Relaxed point defects in Na2MgCu2Si2Se6 (C2)

Each is one defect in a periodic cell, named by the atoms that it adds and removes. Nearby atoms may have rearranged, and its site needn't be the most stable one. Unless it was free, the lattice is the bulk crystal's, which may come from another functional.

One Mg vacancy (Cu8Mg3Na8Se24Si8, charge -1, atomic moments summing to 0.8 μB), relaxed in r2SCAN+rVV10:
51
Lattice="-5.4974 -5.7326 7.662 -5.4974 5.7326 7.662 -7.7122 -5.7326 -7.6631" pbc="T T T"
Si -7.687 -5.672 -6.516
Na -8.795 -3.801 -3.838
Se -11.087 -7.551 -1.913
Se -7.724 -5.856 -1.81
Se -10.901 -3.759 -1.76
Se -7.814 -1.811 -1.809
Cu -6.657 -3.814 -1.335
Si -9.945 -5.774 -1.153
Mg -9.936 -1.92 0.002
Mg -3.258 -1.924 -0.006
Si -6.601 0.004 1.144
Si -9.952 -5.749 1.151
Cu -6.545 -3.816 1.321
Cu -13.166 -3.853 1.356
Se -8.875 -3.774 1.717
Se -12.227 -9.462 1.801
Se -8.709 -7.571 1.791
Se -12.029 -1.825 1.783
Se -5.388 -1.812 1.798
Se -8.791 -0.125 1.811
Se -2.181 -0.115 1.813
Se -12.063 -5.84 1.944
Na -10.999 -7.765 3.844
Na -10.992 -3.793 3.805
Na -4.404 -3.796 3.827
Na -14.324 -1.992 3.818
Na -7.693 -2.045 3.814
Na -7.72 1.95 3.846
Se -6.642 -0.096 5.712
Se -16.516 -5.842 5.84
Se -9.909 -5.856 5.851
Se -13.092 -3.747 5.898
Se -6.465 -3.724 5.858
Se -9.997 -1.844 5.859
Se -9.822 1.958 5.941
Se -6.666 3.907 5.865
Cu -15.438 -3.779 6.309
Cu -8.76 -3.828 6.281
Cu -5.527 1.875 6.3
Si -12.099 -5.727 6.514
Si -8.758 -0.024 6.505
Mg -12.098 -1.907 7.66
Si -8.754 -0.044 8.807
Cu -15.43 -3.827 9.019
Cu -8.762 -3.783 8.997
Se -11.104 -3.749 9.425
Se -7.793 1.966 9.414
Se -10.972 -0.127 9.466
Se -7.613 -1.828 9.559
Na -9.873 -1.992 11.501
Si -11.011 0.063 14.168

One Si vacancy (Cu8Mg4Na8Se24Si7, charge +2, atomic moments summing to 1.5 μB), relaxed in r2SCAN+rVV10:
51
Lattice="-5.4974 -5.7326 7.662 -5.4974 5.7326 7.662 -7.7122 -5.7326 -7.6631" pbc="T T T"
Na -8.733 -3.913 -3.985
Se -11.093 -7.54 -1.858
Se -7.836 -1.829 -1.861
Se -7.688 -5.865 -1.83
Se -10.85 -3.744 -1.817
Cu -6.626 -3.799 -1.377
Si -9.889 -5.727 -1.181
Mg -9.861 -1.926 -0.007
Mg -3.331 -1.94 -0.039
Si -9.914 -5.721 1.122
Si -6.568 -0.016 1.131
Cu -13.223 -3.806 1.273
Cu -6.593 -3.8 1.334
Se -12.226 -9.682 1.439
Se -12.231 -1.724 1.438
Se -1.996 -0.066 1.462
Se -8.771 -7.597 1.786
Se -12.113 -5.836 1.797
Se -8.922 -3.751 1.778
Se -5.369 -1.839 1.812
Se -8.749 -0.141 1.88
Na -11.084 -7.808 3.716
Na -11.086 -3.684 3.738
Na -14.357 -1.872 3.709
Na -4.474 -3.901 3.928
Na -7.616 -2.068 3.9
Na -7.624 2.053 3.876
Se -9.943 -5.878 5.727
Se -9.941 -1.857 5.819
Se -6.603 -0.088 5.81
Se -9.79 1.983 5.846
Se -13.143 -3.772 5.877
Se -16.728 -5.759 6.151
Se -6.49 -3.95 6.18
Se -6.49 4.002 6.173
Cu -8.817 -3.885 6.32
Cu -15.473 -3.834 6.367
Cu -5.461 1.926 6.353
Si -12.12 -5.751 6.485
Si -8.795 0.013 6.492
Si -5.513 -5.687 7.641
Mg -12.091 -1.957 7.641
Mg -5.491 -1.89 7.633
Si -8.819 0.002 8.797
Cu -15.4 -3.891 8.938
Cu -8.699 -3.832 8.886
Se -11.029 -3.778 9.404
Se -7.84 1.974 9.437
Se -7.609 -1.804 9.472
Se -11.019 -0.134 9.453
Na -9.853 -1.872 11.577

One Si vacancy (Cu8Mg4Na8Se24Si7, charge -2), relaxed in r2SCAN+rVV10:
51
Lattice="-5.4974 -5.7326 7.662 -5.4974 5.7326 7.662 -7.7122 -5.7326 -7.6631" pbc="T T T"
Na -8.759 -3.964 -4.063
Se -11.073 -7.558 -1.873
Se -7.706 -5.869 -1.845
Se -10.875 -3.771 -1.833
Se -7.838 -1.828 -1.843
Cu -6.639 -3.805 -1.394
Si -9.905 -5.735 -1.189
Mg -3.242 -1.889 -0.056
Mg -9.966 -1.894 0.01
Si -9.908 -5.738 1.113
Si -6.598 -0.014 1.138
Cu -13.19 -3.795 1.301
Cu -6.567 -3.804 1.348
Se -2.041 -0.063 1.428
Se -12.237 -9.642 1.48
Se -12.143 -1.722 1.497
Se -8.904 -3.757 1.744
Se -8.712 -7.575 1.772
Se -12.096 -5.853 1.781
Se -5.365 -1.828 1.798
Se -8.75 -0.133 1.888
Na -14.289 -1.824 3.595
Na -11.118 -7.848 3.687
Na -11.092 -3.615 3.673
Na -7.586 -2.107 3.929
Na -7.623 2.099 3.932
Na -4.445 -3.962 4.006
Se -9.955 -5.866 5.732
Se -13.096 -3.754 5.846
Se -9.99 -1.843 5.845
Se -6.606 -0.115 5.835
Se -9.799 1.974 5.873
Se -6.464 -3.911 6.132
Se -6.564 4.015 6.114
Se -16.658 -5.805 6.177
Cu -8.792 -3.852 6.281
Cu -15.418 -3.84 6.325
Cu -5.514 1.943 6.309
Si -12.108 -5.743 6.481
Si -8.793 -0.004 6.506
Mg -12.1 -1.958 7.639
Mg -5.492 -1.991 7.637
Si -8.801 -0.003 8.808
Cu -15.406 -3.85 8.997
Cu -8.786 -3.836 8.954
Se -11.107 -3.757 9.433
Se -7.829 1.961 9.448
Se -7.63 -1.825 9.487
Se -11 -0.136 9.462
Na -9.911 -1.838 11.665
Si -10.989 -0.004 15.293

One Si vacancy (Cu8Mg4Na8Se24Si7, charge -4), relaxed in r2SCAN+rVV10:
51
Lattice="-5.4974 -5.7326 7.662 -5.4974 5.7326 7.662 -7.7122 -5.7326 -7.6631" pbc="T T T"
Na -8.775 -3.992 -4.069
Se -11.055 -7.584 -1.87
Se -7.716 -5.867 -1.851
Se -10.879 -3.761 -1.852
Se -7.828 -1.841 -1.833
Cu -6.637 -3.815 -1.368
Si -9.923 -5.731 -1.214
Mg -3.14 -1.851 -0.072
Mg -10.068 -1.855 0.02
Si -9.929 -5.727 1.082
Si -6.609 -0.022 1.135
Cu -13.158 -3.785 1.291
Cu -6.574 -3.824 1.319
Se -2.213 -0.098 1.613
Se -12.176 -9.567 1.683
Se -12.112 -5.869 1.733
Se -8.905 -3.751 1.697
Se -12.065 -1.78 1.71
Se -8.682 -7.526 1.753
Se -5.385 -1.845 1.776
Se -8.76 -0.123 1.882
Na -14.273 -1.831 3.599
Na -11.117 -7.806 3.712
Na -11.057 -3.658 3.676
Na -7.582 -2.071 3.911
Na -7.66 2.064 3.943
Na -4.425 -3.986 4.006
Se -9.945 -5.853 5.739
Se -6.514 -3.816 5.932
Se -13.039 -3.74 5.855
Se -10.012 -1.8 5.865
Se -6.593 -0.126 5.885
Se -9.801 1.983 5.923
Se -6.646 3.953 5.89
Se -16.497 -5.832 5.997
Cu -15.354 -3.851 6.297
Cu -8.811 -3.812 6.27
Cu -5.541 1.957 6.321
Si -12.099 -5.755 6.481
Si -8.775 0.007 6.534
Mg -5.486 -2.137 7.645
Mg -12.098 -1.926 7.635
Si -8.777 0 8.83
Cu -8.863 -3.853 8.991
Cu -15.375 -3.798 9.018
Se -11.172 -3.738 9.43
Se -7.652 -1.858 9.483
Se -10.984 -0.139 9.465
Se -7.819 1.971 9.463
Na -9.925 -1.848 11.66
Si -10.992 -0.019 15.282

One Si vacancy (Cu8Mg4Na8Se24Si7, charge +1, atomic moments summing to 0.7 μB), relaxed in r2SCAN+rVV10:
51
Lattice="-5.4974 -5.7326 7.662 -5.4974 5.7326 7.662 -7.7122 -5.7326 -7.6631" pbc="T T T"
Na -8.733 -3.915 -3.998
Se -11.081 -7.546 -1.852
Se -7.689 -5.865 -1.837
Se -10.853 -3.761 -1.821
Se -7.853 -1.828 -1.846
Cu -6.631 -3.794 -1.382
Si -9.882 -5.73 -1.176
Mg -3.32 -1.935 -0.058
Mg -9.881 -1.929 0.009
Si -9.918 -5.719 1.127
Si -6.565 -0.009 1.132
Cu -13.232 -3.771 1.272
Cu -6.581 -3.793 1.331
Se -12.215 -9.687 1.427
Se -12.162 -1.719 1.462
Se -1.99 -0.073 1.467
Se -8.755 -7.582 1.79
Se -12.114 -5.822 1.794
Se -8.91 -3.754 1.778
Se -5.355 -1.83 1.8
Se -8.732 -0.129 1.89
Na -11.096 -7.807 3.708
Na -11.088 -3.657 3.722
Na -14.342 -1.872 3.689
Na -4.469 -3.913 3.938
Na -7.606 -2.075 3.908
Na -7.608 2.074 3.893
Se -9.974 -5.863 5.725
Se -9.947 -1.858 5.824
Se -6.596 -0.091 5.822
Se -9.796 1.975 5.837
Se -13.161 -3.759 5.878
Se -16.72 -5.794 6.136
Se -6.485 -3.96 6.175
Se -6.542 4.004 6.154
Cu -8.805 -3.887 6.303
Cu -15.497 -3.853 6.382
Cu -5.466 1.952 6.356
Si -12.142 -5.741 6.486
Si -8.79 0.011 6.489
Mg -12.099 -1.946 7.64
Mg -5.494 -1.912 7.639
Si -8.823 -0.003 8.793
Cu -8.703 -3.851 8.892
Cu -15.39 -3.879 8.972
Se -11.035 -3.764 9.399
Se -11.017 -0.134 9.447
Se -7.847 1.964 9.436
Se -7.619 -1.812 9.469
Na -9.869 -1.879 11.585
Si -10.998 -0.015 15.298

One Si vacancy (Cu8Mg4Na8Se24Si7, charge -1, atomic moments summing to 0.8 μB), relaxed in r2SCAN+rVV10:
51
Lattice="-5.4974 -5.7326 7.662 -5.4974 5.7326 7.662 -7.7122 -5.7326 -7.6631" pbc="T T T"
Na -8.758 -3.945 -4.028
Se -11.066 -7.547 -1.878
Se -7.697 -5.867 -1.843
Se -10.881 -3.768 -1.825
Se -7.854 -1.83 -1.837
Cu -6.635 -3.798 -1.39
Si -9.893 -5.727 -1.183
Mg -3.246 -1.928 -0.071
Mg -9.953 -1.916 0.02
Si -9.91 -5.738 1.118
Si -6.582 -0.015 1.134
Cu -13.183 -3.774 1.295
Cu -6.571 -3.795 1.342
Se -2.034 -0.066 1.438
Se -12.245 -9.636 1.47
Se -12.159 -1.698 1.51
Se -8.732 -7.591 1.772
Se -12.102 -5.842 1.783
Se -8.907 -3.761 1.758
Se -5.352 -1.828 1.79
Se -8.743 -0.137 1.887
Na -14.313 -1.845 3.634
Na -11.118 -7.84 3.691
Na -11.098 -3.621 3.683
Na -7.586 -2.105 3.918
Na -7.615 2.109 3.926
Na -4.453 -3.935 3.97
Se -9.962 -5.879 5.723
Se -9.967 -1.868 5.843
Se -6.598 -0.119 5.829
Se -13.119 -3.76 5.858
Se -9.797 1.961 5.857
Se -6.549 4.027 6.111
Se -16.679 -5.789 6.168
Se -6.462 -3.907 6.152
Cu -8.79 -3.892 6.29
Cu -15.444 -3.841 6.342
Cu -5.521 1.947 6.313
Si -12.12 -5.749 6.481
Si -8.788 -0.012 6.498
Si -5.499 -5.729 7.642
Mg -12.099 -1.951 7.642
Mg -5.487 -1.957 7.643
Si -8.808 0 8.8
Cu -8.75 -3.833 8.92
Cu -15.412 -3.878 8.982
Se -11.075 -3.761 9.42
Se -7.822 1.959 9.441
Se -7.63 -1.812 9.496
Se -11.004 -0.132 9.457
Na -9.909 -1.845 11.645

One Si vacancy (Cu8Mg4Na8Se24Si7, charge -3, atomic moments summing to 0.6 μB), relaxed in r2SCAN+rVV10:
51
Lattice="-5.4974 -5.7326 7.662 -5.4974 5.7326 7.662 -7.7122 -5.7326 -7.6631" pbc="T T T"
Na -8.77 -3.975 -4.063
Se -11.061 -7.571 -1.871
Se -7.709 -5.869 -1.85
Se -10.877 -3.767 -1.842
Se -7.834 -1.833 -1.836
Cu -6.639 -3.81 -1.376
Si -9.911 -5.732 -1.202
Mg -3.195 -1.875 -0.066
Mg -10.012 -1.876 0.019
Si -9.918 -5.734 1.097
Si -6.602 -0.018 1.136
Cu -13.178 -3.794 1.293
Cu -6.568 -3.812 1.329
Se -2.117 -0.079 1.506
Se -12.208 -9.605 1.578
Se -12.113 -1.75 1.595
Se -8.903 -3.756 1.721
Se -8.696 -7.553 1.761
Se -12.103 -5.861 1.758
Se -5.372 -1.836 1.789
Se -8.753 -0.13 1.884
Na -14.285 -1.828 3.597
Na -11.127 -7.836 3.694
Na -11.08 -3.622 3.663
Na -7.574 -2.098 3.923
Na -7.634 2.103 3.95
Na -4.434 -3.977 4.013
Se -9.951 -5.861 5.733
Se -13.065 -3.744 5.846
Se -10.004 -1.821 5.854
Se -6.598 -0.123 5.86
Se -9.801 1.975 5.897
Se -6.491 -3.868 6.039
Se -6.596 3.99 6.01
Se -16.584 -5.817 6.1
Cu -15.381 -3.847 6.305
Cu -8.806 -3.831 6.268
Cu -5.527 1.947 6.317
Si -12.103 -5.746 6.479
Si -8.783 -0.001 6.519
Mg -5.491 -2.059 7.643
Mg -12.099 -1.944 7.639
Si -8.793 -0.002 8.818
Cu -15.39 -3.826 9.009
Cu -8.826 -3.847 8.973
Se -11.139 -3.748 9.434
Se -7.644 -1.841 9.485
Se -10.995 -0.138 9.466
Se -7.826 1.964 9.456
Na -9.921 -1.84 11.667
Si -10.991 -0.011 15.292

One Si vacancy (Cu8Mg4Na8Se24Si7, charge +3, atomic moments summing to 0.8 μB), relaxed in r2SCAN+rVV10:
51
Lattice="-5.4974 -5.7326 7.662 -5.4974 5.7326 7.662 -7.7122 -5.7326 -7.6631" pbc="T T T"
Na -8.71 -3.82 -3.923
Se -11.104 -7.58 -1.852
Se -7.68 -5.887 -1.852
Se -10.856 -3.836 -1.866
Se -7.787 -1.799 -1.925
Cu -6.663 -3.804 -1.367
Si -9.884 -5.781 -1.191
Mg -9.782 -2.002 -0.134
Mg -3.381 -1.943 0.014
Se -12.35 -2.072 0.878
Si -9.903 -5.778 1.119
Si -6.587 -0.019 1.102
Cu -6.567 -3.79 1.336
Se -12.295 -9.788 1.424
Se -1.866 0.114 1.452
Cu -13.32 -4.082 1.604
Se -8.808 -7.725 1.717
Se -8.917 -3.795 1.74
Se -5.371 -1.804 1.832
Se -8.781 -0.206 1.81
Se -12.068 -6.001 1.893
Na -14.425 -1.813 3.682
Na -10.96 -7.849 3.787
Na -10.944 -3.77 3.78
Na -4.517 -3.903 3.914
Na -7.551 -1.939 3.915
Na -7.658 2.02 3.889
Se -9.875 -5.835 5.799
Se -13.066 -3.748 5.803
Se -9.87 -1.761 5.787
Se -6.525 0.146 5.938
Se -9.812 2.008 5.902
Se -16.697 -5.715 6.097
Se -6.505 -3.822 6.066
Se -6.595 4.067 6.188
Cu -15.382 -3.824 6.29
Cu -8.833 -3.794 6.386
Si -12.085 -5.731 6.452
Si -8.75 0.092 6.556
Cu -5.357 2.163 6.776
Si -5.533 -5.549 7.416
Mg -12.062 -1.946 7.589
Mg -5.529 -1.887 7.638
Cu -15.455 -3.995 8.838
Si -8.874 0.008 8.846
Cu -8.79 -3.844 8.989
Se -11.107 -3.751 9.4
Se -7.664 -1.818 9.502
Se -11.081 -0.162 9.469
Se -7.909 1.971 9.533
Na -9.886 -1.886 11.602

One Se vacancy (Cu8Mg4Na8Se23Si8, charge +2), loosely relaxed in r2SCAN+rVV10:
51
Lattice="-5.4974 -5.7326 7.662 -5.4974 5.7326 7.662 -7.7122 -5.7326 -7.6631" pbc="T T T"
Na -8.888 -3.859 -3.829
Se -7.845 -1.782 -1.868
Se -11.163 -7.499 -1.815
Se -7.725 -5.849 -1.81
Se -10.906 -3.741 -1.723
Cu -6.708 -3.775 -1.339
Si -9.899 -5.726 -1.125
Mg -9.857 -1.908 0.003
Mg -3.518 -1.966 0.107
Si -13.615 -0.706 0.801
Si -9.889 -5.734 1.166
Si -6.644 -0.046 1.186
Cu -13.192 -3.955 1.44
Cu -6.627 -3.901 1.37
Se -8.946 -3.737 1.784
Se -12.026 -1.9 1.799
Se -8.855 -0.027 1.794
Se -8.663 -7.475 1.94
Se -12.073 -5.981 1.855
Se -5.495 -1.886 1.874
Se -2.286 -0.195 1.902
Na -10.931 -7.74 3.85
Na -4.422 -3.755 3.801
Na -7.796 -1.969 3.796
Na -11.007 -3.872 3.875
Na -14.288 -2.021 3.88
Na -7.766 2.006 3.864
Se -6.705 -0.01 5.715
Se -16.505 -5.843 5.789
Se -10.04 -1.806 5.844
Se -9.912 -5.848 5.883
Se -6.512 -3.617 5.924
Se -9.867 2.001 5.944
Se -13.131 -3.731 6.023
Cu -15.508 -3.768 6.141
Se -6.656 3.976 6.246
Cu -8.848 -3.786 6.325
Cu -5.496 1.895 6.355
Si -5.394 -5.469 6.513
Si -8.86 0.024 6.52
Si -12.104 -5.764 6.552
Mg -5.581 -1.566 7.489
Mg -12.021 -1.825 7.736
Cu -14.17 -3.689 8.269
Si -8.763 -0.046 8.818
Cu -8.808 -3.852 8.953
Se -7.53 -1.914 9.383
Se -11.108 -3.81 9.473
Se -7.793 1.931 9.452
Se -10.936 -0.16 9.553
Na -9.858 -2.054 11.501

One Se vacancy (Cu8Mg4Na8Se23Si8, charge -2), relaxed in r2SCAN+rVV10:
51
Lattice="-5.4974 -5.7326 7.662 -5.4974 5.7326 7.662 -7.7122 -5.7326 -7.6631" pbc="T T T"
Si -7.781 -5.651 -6.48
Na -8.868 -3.853 -3.794
Se -7.766 -1.801 -1.952
Se -11.03 -7.506 -1.693
Se -7.727 -5.849 -1.734
Se -10.899 -3.798 -1.728
Cu -6.635 -3.791 -1.366
Si -9.858 -5.703 -0.831
Mg -9.919 -1.833 -0.215
Mg -3.345 -1.903 -0.035
Mg -13.128 -7.605 0.053
Si -6.824 -0.032 1.158
Cu -8.917 0.709 1.239
Cu -6.644 -3.775 1.35
Cu -13.2 -3.732 1.353
Si -9.654 -5.695 1.522
Se -8.937 -3.32 1.624
Se -12.115 -5.765 1.741
Se -5.428 -1.789 1.737
Se -12.021 -1.718 1.785
Se -2.255 -0.169 1.804
Se -12.329 -9.477 1.855
Na -10.929 -7.668 3.651
Na -10.952 -3.817 3.722
Na -7.777 -1.825 3.716
Na -7.629 2.103 3.748
Na -4.44 -3.619 3.835
Na -14.332 -1.966 3.886
Se -13.071 -3.799 5.73
Se -9.913 -5.854 5.834
Se -10.034 -1.796 5.806
Se -6.649 -0.086 5.824
Se -9.79 2.005 5.835
Se -16.511 -5.639 5.899
Se -6.516 -3.678 5.898
Se -6.652 3.956 5.852
Cu -8.855 -3.786 6.288
Cu -5.511 1.933 6.35
Si -12.117 -5.717 6.507
Si -8.841 0.018 6.494
Cu -15.397 -3.714 6.984
Mg -12.266 -2.073 7.687
Si -8.902 0.008 8.798
Cu -8.751 -3.814 9
Se -14.523 -2.683 9.049
Se -11.065 -3.82 9.363
Se -7.87 1.987 9.406
Se -7.655 -1.783 9.471
Se -11.11 -0.119 9.481
Na -9.874 -1.98 11.503
Si -11.008 0.09 14.214

One Se vacancy (Cu8Mg4Na8Se23Si8, charge -4), relaxed in r2SCAN+rVV10:
51
Lattice="-5.4974 -5.7326 7.662 -5.4974 5.7326 7.662 -7.7122 -5.7326 -7.6631" pbc="T T T"
Si -7.621 -5.707 -6.592
Na -8.695 -3.623 -3.733
Se -11.033 -7.552 -1.778
Se -7.71 -5.842 -1.829
Se -10.894 -3.722 -1.815
Se -7.594 -1.741 -1.787
Cu -6.599 -3.806 -1.412
Si -9.899 -5.718 -1.14
Mg -9.715 -1.897 -0.203
Mg -13.106 -7.639 -0.059
Mg -3.331 -1.876 0.042
Si -9.817 -5.669 1.168
Cu -13.117 -3.778 1.347
Cu -6.532 -3.765 1.265
Si -8.62 -0.032 1.314
Se -5.433 -1.727 1.57
Se -8.892 -3.625 1.699
Se -11.929 -1.792 1.75
Se -12.21 -9.443 1.78
Se -8.722 -7.561 1.822
Se -12.042 -5.833 1.797
Se -2.068 -0.101 1.821
Na -7.67 -1.754 3.549
Na -7.635 1.754 3.569
Na -4.47 -3.503 3.666
Na -10.914 -7.56 3.959
Na -10.991 -3.94 3.961
Na -14.218 -2.116 3.96
Se -16.668 -5.736 5.369
Se -9.968 -1.782 5.772
Se -6.561 -0.108 5.815
Se -6.742 3.944 5.818
Se -13.069 -3.863 5.918
Se -6.535 -3.706 5.854
Se -9.734 1.988 5.852
Se -10.031 -5.793 6.223
Cu -5.515 1.977 6.262
Cu -8.851 -3.789 6.374
Si -8.765 0.018 6.466
Cu -14.985 -4.99 6.928
Si -12.093 -5.739 7.63
Mg -12.15 -2.096 7.603
Si -8.78 0.017 8.765
Cu -8.698 -3.776 9.033
Cu -15.349 -3.879 9.095
Se -11.015 -3.837 9.204
Se -7.513 -1.769 9.427
Se -10.979 -0.106 9.38
Se -7.745 1.993 9.379
Na -10.032 -2.094 11.306
Si -10.969 0.041 14.059

One Se vacancy (Cu8Mg4Na8Se23Si8, charge -1, atomic moments summing to 0.5 μB), relaxed in r2SCAN+rVV10:
51
Lattice="-5.4974 -5.7326 7.662 -5.4974 5.7326 7.662 -7.7122 -5.7326 -7.6631" pbc="T T T"
Si -7.749 -5.688 -6.47
Na -8.807 -3.791 -3.838
Se -11.077 -7.516 -1.794
Se -7.727 -5.841 -1.808
Se -10.923 -3.77 -1.79
Se -7.804 -1.815 -1.837
Cu -6.621 -3.799 -1.359
Si -9.895 -5.707 -1.054
Mg -9.962 -1.923 -0.136
Mg -13.156 -7.668 0.032
Mg -3.359 -1.886 -0.006
Si -6.862 0.047 1.212
Si -9.835 -5.762 1.264
Cu -13.184 -3.759 1.34
Cu -6.619 -3.767 1.347
Cu -8.958 0.878 1.265
Se -8.947 -3.565 1.686
Se -12.203 -9.534 1.817
Se -12.124 -5.824 1.77
Se -11.985 -1.767 1.798
Se -5.485 -1.753 1.781
Se -2.226 -0.16 1.837
Na -10.997 -7.724 3.746
Na -7.773 -1.892 3.731
Na -10.997 -3.827 3.784
Na -4.443 -3.675 3.82
Na -7.627 2.138 3.776
Na -14.325 -2.013 3.858
Se -13.111 -3.785 5.794
Se -10.023 -1.796 5.797
Se -6.632 -0.105 5.806
Se -9.954 -5.852 5.865
Se -6.52 -3.712 5.911
Se -9.783 2.006 5.851
Se -6.654 3.967 5.861
Se -16.465 -5.633 5.973
Cu -8.863 -3.798 6.302
Cu -5.538 1.931 6.307
Si -8.816 0.015 6.48
Si -12.15 -5.707 6.567
Cu -15.379 -3.586 7.004
Mg -12.163 -2.009 7.644
Si -8.849 0.007 8.779
Cu -8.755 -3.83 9.001
Se -14.464 -2.396 9.081
Se -11.072 -3.769 9.383
Se -7.841 1.992 9.399
Se -7.631 -1.806 9.455
Se -11.05 -0.105 9.458
Na -9.865 -1.932 11.502
Si -10.976 0.074 14.229

One Se vacancy (Cu8Mg4Na8Se23Si8, charge -3, atomic moments summing to 0.5 μB), relaxed in r2SCAN+rVV10:
51
Lattice="-5.4974 -5.7326 7.662 -5.4974 5.7326 7.662 -7.7122 -5.7326 -7.6631" pbc="T T T"
Si -7.773 -5.671 -6.516
Na -8.876 -3.854 -3.774
Se -7.74 -1.79 -1.937
Se -11.026 -7.503 -1.692
Se -7.736 -5.843 -1.736
Se -10.874 -3.742 -1.66
Cu -6.632 -3.791 -1.357
Si -9.864 -5.691 -0.817
Mg -9.845 -1.645 -0.128
Mg -13.113 -7.615 0.049
Mg -3.353 -1.896 -0.038
Cu -9.004 0.596 1.147
Si -6.852 0.011 1.308
Cu -13.194 -3.777 1.36
Cu -6.653 -3.756 1.363
Si -9.612 -5.733 1.534
Se -8.948 -3.338 1.64
Se -5.396 -1.792 1.722
Se -12.349 -9.489 1.846
Se -12.088 -5.798 1.753
Se -12.067 -1.75 1.804
Se -2.243 -0.159 1.788
Na -10.906 -7.687 3.656
Na -10.945 -3.855 3.731
Na -7.789 -1.793 3.698
Na -7.625 2.031 3.688
Na -4.467 -3.601 3.818
Na -14.338 -1.968 3.889
Se -16.596 -5.642 5.729
Se -13.063 -3.801 5.741
Se -10.037 -1.779 5.787
Se -6.631 -0.082 5.841
Se -9.787 2.001 5.831
Se -6.697 3.94 5.838
Se -9.949 -5.843 5.887
Se -6.552 -3.668 5.901
Cu -8.885 -3.778 6.301
Cu -5.492 1.95 6.344
Si -8.832 0.019 6.49
Si -12.154 -5.708 6.623
Cu -15.376 -3.781 6.918
Mg -12.284 -2.076 7.705
Si -8.894 0.012 8.792
Cu -8.686 -3.777 8.994
Se -14.509 -2.733 9.043
Se -10.989 -3.758 9.346
Se -7.861 1.986 9.394
Se -7.61 -1.747 9.483
Se -11.11 -0.107 9.454
Na -9.893 -1.997 11.482
Si -11.029 0.08 14.16

One interstitial Cu atom (Cu9Mg4Na8Se24Si8, charge -1), relaxed in r2SCAN+rVV10:
53
Lattice="-5.4974 -5.7326 7.662 -5.4974 5.7326 7.662 -7.7122 -5.7326 -7.6631" pbc="T T T"
Si -7.813 -5.789 -6.496
Na -8.921 -3.856 -3.848
Se -11.197 -7.434 -2.09
Se -7.749 -5.905 -1.929
Se -7.858 -1.905 -1.824
Se -10.911 -3.8 -1.703
Cu -6.667 -3.884 -1.35
Si -9.897 -5.849 -1.116
Mg -3.366 -1.997 0.023
Mg -10.002 -1.911 -0.025
Si -6.742 -0.03 1.121
Si -9.82 -5.895 1.211
Cu -13.225 -3.917 1.301
Cu -6.612 -3.864 1.331
Se -8.957 -3.705 1.567
Se -12.1 -5.958 1.706
Se -12.265 -9.579 1.764
Se -12.106 -1.895 1.807
Se -5.485 -1.833 1.79
Se -2.301 -0.178 1.811
Se -8.873 -0.141 1.912
Se -8.625 -6.868 2.907
Na -10.813 -3.998 3.698
Na -14.375 -2.05 3.719
Na -4.434 -3.872 3.803
Na -7.754 -2.116 3.77
Na -7.797 1.9 3.786
Na -11.171 -7.804 3.862
Se -13.013 -3.939 5.445
Se -10.046 -1.884 5.763
Se -6.664 -0.19 5.777
Se -6.546 -3.822 5.877
Se -9.837 1.923 5.904
Se -6.698 3.834 5.868
Se -9.968 -5.927 5.988
Se -16.523 -5.708 5.985
Cu -8.879 -3.859 6.314
Cu -5.527 1.825 6.277
Si -12.19 -5.783 6.484
Si -8.845 -0.076 6.469
Cu -14.9 -2.963 6.585
Mg -12.253 -2.127 7.415
Mg -5.444 -1.999 7.579
Cu -15.828 -4.543 8.123
Cu -14.646 -2.559 8.842
Si -8.851 -0.086 8.758
Cu -8.895 -3.864 8.981
Se -11.236 -3.756 9.346
Se -7.652 -1.909 9.425
Se -11.039 -0.207 9.408
Se -7.851 1.885 9.395
Na -9.909 -2.034 11.528
Si -11.032 -0.052 14.201

One interstitial Cu atom (Cu9Mg4Na8Se24Si8, charge -3), loosely relaxed in r2SCAN+rVV10:
53
Lattice="-5.4974 -5.7326 7.662 -5.4974 5.7326 7.662 -7.7122 -5.7326 -7.6631" pbc="T T T"
Na -8.917 -3.911 -3.92
Se -7.796 -5.909 -1.82
Se -11.108 -7.618 -1.706
Se -10.962 -3.766 -1.709
Se -7.877 -1.904 -1.629
Cu -6.67 -3.883 -1.326
Si -9.969 -5.726 -1.106
Mg -3.288 -1.927 -0.128
Si -0.125 -0.033 0.016
Mg -10.12 -2.16 0.326
Cu -10.635 -8.477 0.542
Si -9.94 -5.753 1.203
Cu -6.591 -3.755 1.333
Si -6.632 -0.017 1.319
Cu -13.194 -3.827 1.371
Se -2.114 -0.128 1.444
Se -12.319 -9.655 1.797
Se -8.788 -7.606 1.817
Se -12.251 -1.75 1.827
Se -5.333 -1.826 1.837
Se -12.124 -5.857 1.889
Se -8.9 -3.815 1.929
Se -8.588 -0.147 2.449
Na -11.149 -3.639 3.74
Na -14.456 -2.035 3.71
Na -11.197 -7.877 3.792
Na -4.742 -3.742 3.927
Na -7.642 2.14 4.025
Na -7.636 -2.211 4.107
Se -16.065 -5.562 4.544
Se -10.05 -5.917 5.858
Se -13.015 -3.752 5.918
Se -10.055 -1.861 5.863
Se -6.618 -0.17 5.922
Se -9.852 1.918 5.871
Se -6.622 4.006 6.042
Se -6.553 -3.925 6.162
Cu -15.355 -4.023 6.276
Cu -8.896 -3.885 6.313
Cu -5.622 1.921 6.398
Si -8.828 -0.047 6.516
Si -12.203 -5.776 6.647
Si -16.63 -5.92 6.742
Mg -12.139 -1.957 7.686
Mg -5.635 -2.075 7.766
Cu -15.564 -5.057 8.533
Si -8.855 -0.014 8.806
Cu -8.816 -3.884 8.935
Se -7.85 1.984 9.27
Se -7.687 -1.872 9.437
Se -11.08 -0.132 9.395
Se -11.107 -3.743 9.497
Na -10.062 -1.917 11.649
